Relaxed point defects in InAs3Ba4Te (Pbam)

Each is one defect in a periodic cell, named by the atoms that it adds and removes. Nearby atoms may have rearranged, and its site needn't be the most stable one. Unless it was free, the lattice is the bulk crystal's, which may come from another functional.

One Te vacancy (As24Ba32In8Te7, net moment 1 μB), relaxed in r2SCAN+rVV10:
71
Lattice="0 13.9663 0 0 -20.9494 -13.6517 -13.6877 20.9494 0" pbc="T T T"
As -5.382 -11.924 -13.638
As -1.452 -8.421 -13.63
Ba -4.852 -8.246 -13.648
Ba -1.985 -4.749 -13.641
Ba -8.839 1.265 -13.639
As -12.217 1.459 -13.632
As -8.304 4.94 -13.645
In -6.843 -3.495 -11.866
In -13.682 6.985 -11.865
In -6.848 3.495 -11.84
In -13.675 13.976 -11.835
As -1.597 -12.467 -10.354
As -5.235 -2.002 -10.351
As -1.565 -5.47 -10.297
As -8.47 1.999 -10.323
As -5.241 4.991 -10.338
As -12.08 5.477 -10.341
As -8.451 8.985 -10.348
As -12.067 12.512 -10.298
Ba -1.909 -9.147 -10.195
Ba -4.941 -5.651 -10.197
Ba -1.904 -2.152 -10.197
Ba -8.73 -1.332 -10.197
Ba -4.935 1.323 -10.2
Ba -8.743 5.672 -10.199
Ba -11.786 9.164 -10.208
Ba -11.787 16.133 -10.129
Ba -1.637 -5.513 -6.826
Ba -5.25 -1.995 -6.826
Te -1.785 -2.028 -6.826
Te -5.044 1.499 -6.826
Ba -1.616 1.497 -6.826
Ba -5.264 4.99 -6.826
Te -1.83 4.99 -6.826
Te -8.71 5.428 -6.826
Te -5.022 8.483 -6.826
Te -11.877 8.976 -6.826
Ba -8.439 8.967 -6.826
Ba -12.119 12.398 -6.826
Te -8.697 12.476 -6.826
Ba -8.41 15.932 -6.826
Ba -12.102 19.536 -6.826
Ba -1.904 -2.152 -3.454
Ba -1.909 4.819 -3.457
Ba -4.941 8.315 -3.454
Ba -8.73 12.635 -3.455
Ba -4.935 15.29 -3.451
Ba -11.787 16.133 -3.523
Ba -8.743 19.638 -3.453
As -1.565 8.496 -3.354
Ba -11.786 23.131 -3.444
As -12.067 26.478 -3.354
As -1.597 1.5 -3.298
As -5.241 4.991 -3.314
As -8.451 8.985 -3.304
As -5.235 11.964 -3.3
As -8.47 15.966 -3.329
As -12.08 19.443 -3.311
In -6.843 10.471 -1.785
In -6.848 17.461 -1.812
In -13.682 20.952 -1.786
In -13.675 27.942 -1.816
As -1.452 5.545 -0.022
Ba -1.985 9.217 -0.011
Ba -8.839 15.231 -0.013
As -5.382 16.008 -0.014
Ba -11.686 18.726 0.001
As -8.304 18.907 -0.007
Ba -4.852 19.687 -0.004
Ba -11.686 25.709 -0.001
As -12.217 29.391 -0.02
